Relaxed crystal structures

Zn(IO3)2 (P21), relaxed in r2SCAN+rVV10:
{"group": "P2_1", "cell": {"a": 5.487, "b": 4.935, "c": 9.457, "beta": 90.46}, "sites": [["Zn", "2a", 0.2666, 0.088, 0.2552], ["I", "2a", 0.2342, 0.0178, 0.5985], ["I", "2a", 0.2388, 0.5293, 0.9306], ["O", "2a", 0.3487, 0.8732, 0.4342], ["O", "2a", 0.9669, 0.8633, 0.1958], ["O", "2a", 0.4865, 0.8498, 0.1247], ["O", "2a", 0.1624, 0.3119, 0.0794], ["O", "2a", 0.5908, 0.3097, 0.2777], ["O", "2a", 0.0515, 0.3293, 0.3947]]}

Cd(IO3)2 (P21), relaxed in r2SCAN+rVV10:
{"group": "P2_1", "cell": {"a": 5.891, "b": 4.45, "c": 10.219, "beta": 90.05}, "sites": [["Cd", "2a", 0.2589, 0.088, 0.2536], ["I", "2a", 0.2417, 0.0368, 0.5918], ["I", "2a", 0.2433, 0.535, 0.9234], ["O", "2a", 0.3462, 0.8531, 0.4439], ["O", "2a", 0.9343, 0.8418, 0.1969], ["O", "2a", 0.494, 0.8331, 0.1126], ["O", "2a", 0.154, 0.3114, 0.0632], ["O", "2a", 0.5999, 0.3178, 0.2886], ["O", "2a", 0.0271, 0.3372, 0.3965]]}

Hg(IO3)2 (P21), relaxed in r2SCAN+rVV10:
{"group": "P2_1", "cell": {"a": 6.049, "b": 4.159, "c": 10.481, "beta": 89.98}, "sites": [["Hg", "2a", 0.2556, 0.088, 0.253], ["I", "2a", 0.2447, 0.0823, 0.5895], ["I", "2a", 0.2452, 0.5889, 0.9224], ["O", "2a", 0.3476, 0.8714, 0.4476], ["O", "2a", 0.9184, 0.8695, 0.1966], ["O", "2a", 0.4977, 0.8649, 0.1052], ["O", "2a", 0.1519, 0.356, 0.0596], ["O", "2a", 0.5979, 0.3562, 0.2922], ["O", "2a", 0.0163, 0.367, 0.3962]]}

Hf(TeO3)2 (P21), relaxed in r2SCAN+rVV10:
{"group": "P2_1", "cell": {"a": 5.627, "b": 5.025, "c": 9.757, "beta": 90.26}, "sites": [["Hf", "2a", 0.2651, 0.088, 0.2553], ["Te", "2a", 0.2325, 0.0288, 0.6044], ["Te", "2a", 0.2404, 0.544, 0.9358], ["O", "2a", 0.3163, 0.8754, 0.4336], ["O", "2a", 0.9805, 0.8682, 0.1813], ["O", "2a", 0.4956, 0.8581, 0.137], ["O", "2a", 0.1929, 0.3119, 0.0822], ["O", "2a", 0.5715, 0.309, 0.2893], ["O", "2a", 0.043, 0.3225, 0.3738]]}

TeSe2O6 (P21), relaxed in r2SCAN+rVV10:
{"group": "P2_1", "cell": {"a": 5.274, "b": 4.987, "c": 10.059, "beta": 92.8}, "sites": [["Te", "2a", 0.289, 0.115, 0.2651], ["Se", "2a", 0.2102, 0.0224, 0.5865], ["Se", "2a", 0.2364, 0.421, 0.907], ["O", "2a", 0.3266, 0.9084, 0.4278], ["O", "2a", 1.0006, 0.835, 0.2127], ["O", "2a", 0.5003, 0.8303, 0.1904], ["O", "2a", 0.2384, 0.1496, 0], ["O", "2a", 0.6543, 0.266, 0.3193], ["O", "2a", 0.0817, 0.3952, 0.4272]]}

Zr(SeO3)2 (P21), relaxed in r2SCAN+rVV10:
{"group": "P2_1", "cell": {"a": 5.486, "b": 5.189, "c": 9.48, "beta": 90.24}, "sites": [["Zr", "2a", 0.2639, 0.115, 0.255], ["Se", "2a", 0.2325, 0.0141, 0.6047], ["Se", "2a", 0.2408, 0.5259, 0.9345], ["O", "2a", 0.3103, 0.9045, 0.4396], ["O", "2a", 0.973, 0.8967, 0.1784], ["O", "2a", 0.5045, 0.8865, 0.1366], ["O", "2a", 0.1981, 0.3337, 0.0755], ["O", "2a", 0.574, 0.3367, 0.2953], ["O", "2a", 0.0313, 0.3473, 0.3725]]}

Hg(IO3)2 (P3), relaxed in r2SCAN+rVV10:
{"group": "P3", "cell": {"a": 12.119, "c": 4.139}, "sites": [["Hg", "1a", 0, 0, 0.5], ["Hg", "3d", 0.4957, -0.0028, -0.0105], ["I", "1c", "2/3", "1/3", 1.0062], ["I", "3d", 0.1662, 0.3271, 1.0002], ["I", "1b", "1/3", "2/3", 0.4809], ["I", "3d", 0.3387, 0.1717, 0.4901], ["O", "3d", 0.1473, 0.1907, 0.7697], ["O", "3d", 0.6398, 0.1931, 0.7739], ["O", "3d", 0.1423, 0.6942, 0.78], ["O", "3d", 0.6489, 0.6982, 0.7751], ["O", "3d", 0.8558, 0.8042, 0.277], ["O", "3d", 0.3492, 0.8058, 0.269], ["O", "3d", 0.8511, 0.3056, 0.2616], ["O", "3d", 0.3565, 0.3099, 0.2697]]}

Ti(TeO3)2 (P21), relaxed in r2SCAN+rVV10:
{"group": "P2_1", "cell": {"a": 5.405, "b": 4.961, "c": 9.362, "beta": 90.22}, "sites": [["Ti", "2a", 0.2666, 0.08, 0.2556], ["Te", "2a", 0.2292, 0.0267, 0.6045], ["Te", "2a", 0.2395, 0.5516, 0.9377], ["O", "2a", 0.3229, 0.8719, 0.4256], ["O", "2a", 0.9891, 0.8711, 0.1871], ["O", "2a", 0.4878, 0.8569, 0.1404], ["O", "2a", 0.1888, 0.3024, 0.0853], ["O", "2a", 0.5713, 0.2965, 0.2847], ["O", "2a", 0.0574, 0.3105, 0.3783]]}

Pb(IO3)2 (P21), relaxed in r2SCAN+rVV10:
{"group": "P2_1", "cell": {"a": 6.404, "b": 3.954, "c": 11.046, "beta": 87.13}, "sites": [["Pb", "2a", 0.2075, 0.088, 0.2522], ["I", "2a", 0.2834, -0.1094, 0.6046], ["I", "2a", 0.2721, 0.3313, 0.9297], ["O", "2a", 0.3319, 1.1574, 0.4723], ["O", "2a", 0.8607, 1.0898, 0.179], ["O", "2a", 0.4877, 1.0773, 0.0891], ["O", "2a", 0.1637, 0.5258, 0.0691], ["O", "2a", 0.5462, 0.6002, 0.2922], ["O", "2a", -0.0223, 0.5588, 0.3531]]}

Sr(IO3)2 (P21), relaxed in r2SCAN+rVV10:
{"group": "P2_1", "cell": {"a": 6.356, "b": 3.939, "c": 10.931, "beta": 87.35}, "sites": [["Sr", "2a", 0.2184, 0.088, 0.2546], ["I", "2a", 0.2777, 0.2367, 0.6063], ["I", "2a", 0.268, 0.7719, 0.9329], ["O", "2a", 0.3292, 0.9877, 0.4684], ["O", "2a", 0.8666, 1.0239, 0.1793], ["O", "2a", 0.489, 1.032, 0.0913], ["O", "2a", 0.1656, 0.5668, 0.0727], ["O", "2a", 0.5441, 0.5208, 0.2938], ["O", "2a", -0.017, 0.5623, 0.355]]}

Ca(IO3)2 (P21), relaxed in r2SCAN+rVV10:
{"group": "P2_1", "cell": {"a": 6.014, "b": 4.448, "c": 10.428, "beta": 89.95}, "sites": [["Ca", "2a", 0.2559, 0.088, 0.2531], ["I", "2a", 0.2443, 0.036, 0.5928], ["I", "2a", 0.245, 0.5348, 0.9245], ["O", "2a", 0.341, 0.8555, 0.447], ["O", "2a", 0.9279, 0.8448, 0.1934], ["O", "2a", 0.4962, 0.8399, 0.1103], ["O", "2a", 0.1581, 0.3203, 0.0634], ["O", "2a", 0.5931, 0.3267, 0.2913], ["O", "2a", 0.0183, 0.3401, 0.3911]]}

Cd(IO3)2 (P21/c), relaxed in r2SCAN+rVV10:
{"group": "P2_1/n", "cell": {"a": 6.008, "b": 4.185, "c": 10.351, "beta": 88.85}, "sites": [["Cd", "2a", 0, 0, 0], ["I", "4e", 0.503, 0.0206, 0.1727], ["O", "4e", 0.3348, 0.2178, 1.05], ["O", "4e", 0.7568, 0.2555, 0.1417], ["O", "4e", 0.4004, 0.2525, 0.3102]]}

Zn(IO3)2 (P21/c), relaxed in r2SCAN+rVV10:
{"group": "P2_1/n", "cell": {"a": 5.632, "b": 4.677, "c": 9.711, "beta": 88.36}, "sites": [["Zn", "2a", 0, 0, 0], ["I", "4e", 0.5017, 0.0361, 0.1784], ["O", "4e", 0.3143, 0.2052, 0.049], ["O", "4e", 0.7738, 0.235, 0.1328], ["O", "4e", 0.4066, 0.2612, 0.3223]]}

Hg(IO3)2 (P21), relaxed in r2SCAN+rVV10:
{"group": "P2_1", "cell": {"a": 5.707, "b": 5.616, "c": 8.914, "beta": 102.89}, "sites": [["Hg", "2a", 0.0792, 0, 0.1724], ["I", "2a", 0.2741, 0.4815, 0.5724], ["I", "2a", 0.4355, 0.5209, 0.1526], ["O", "2a", 0.0355, 0.6901, 0.5812], ["O", "2a", 0.1689, 0.3369, 0.0686], ["O", "2a", 0.2295, 0.3216, 0.7449], ["O", "2a", 0.3108, 0.6704, 0.3022], ["O", "2a", 0.3374, 0.7552, 0.0113], ["O", "2a", 0.4715, 0.1719, 0.3402]]}

Hg(IO3)2 (P21/c), relaxed in r2SCAN+rVV10:
{"group": "P2_1/c", "cell": {"a": 6.91, "b": 11.4, "c": 8.485, "beta": 125.13}, "sites": [["Hg", "4e", 0.2248, 0.1048, 0.0114], ["I", "4e", 0.2346, 0.0717, 0.478], ["I", "4e", 0.3173, 0.7166, 0.5451], ["O", "4e", 0.0327, 0.5479, 0.8406], ["O", "4e", 0.034, 0.1965, 0.3791], ["O", "4e", 0.1222, 0.597, 0.5165], ["O", "4e", 0.383, 0.0958, 0.3564], ["O", "4e", 0.4531, 0.7525, 0.299], ["O", "4e", 0.4547, 0.1131, 0.907]]}

Hg(IO3)2 (Pca21), relaxed in r2SCAN+rVV10:
{"group": "Pca2_1", "cell": {"a": 17.466, "b": 5.599, "c": 11.158}, "sites": [["Hg", "4a", 0.0636, 0.229, 0], ["Hg", "4a", 0.1078, 0.7261, 0.2843], ["I", "4a", 0.0324, 0.7822, 0.7601], ["I", "4a", 0.1088, 0.3111, 0.5142], ["I", "4a", 0.1998, 0.7377, 0.0239], ["I", "4a", 0.2261, 0.2078, 0.7713], ["O", "4a", 0.0132, 0.969, 0.3462], ["O", "4a", 0.0215, 0.4502, 0.4541], ["O", "4a", 0.0451, 0.9302, 0.6171], ["O", "4a", 0.0555, 0.3656, 0.208], ["O", "4a", 0.1068, 0.4306, 0.6656], ["O", "4a", 0.1123, 0.8836, 0.0801], ["O", "4a", 0.1521, 0.0151, 0.8383], ["O", "4a", 0.1526, 0.4973, 0.9399], ["O", "4a", 0.1739, 0.5297, 0.4448], ["O", "4a", 0.1918, 0.0505, 0.3331], ["O", "4a", 0.2131, 0.5868, 0.1669], ["O", "4a", 0.225, 0.0901, 0.6184]]}
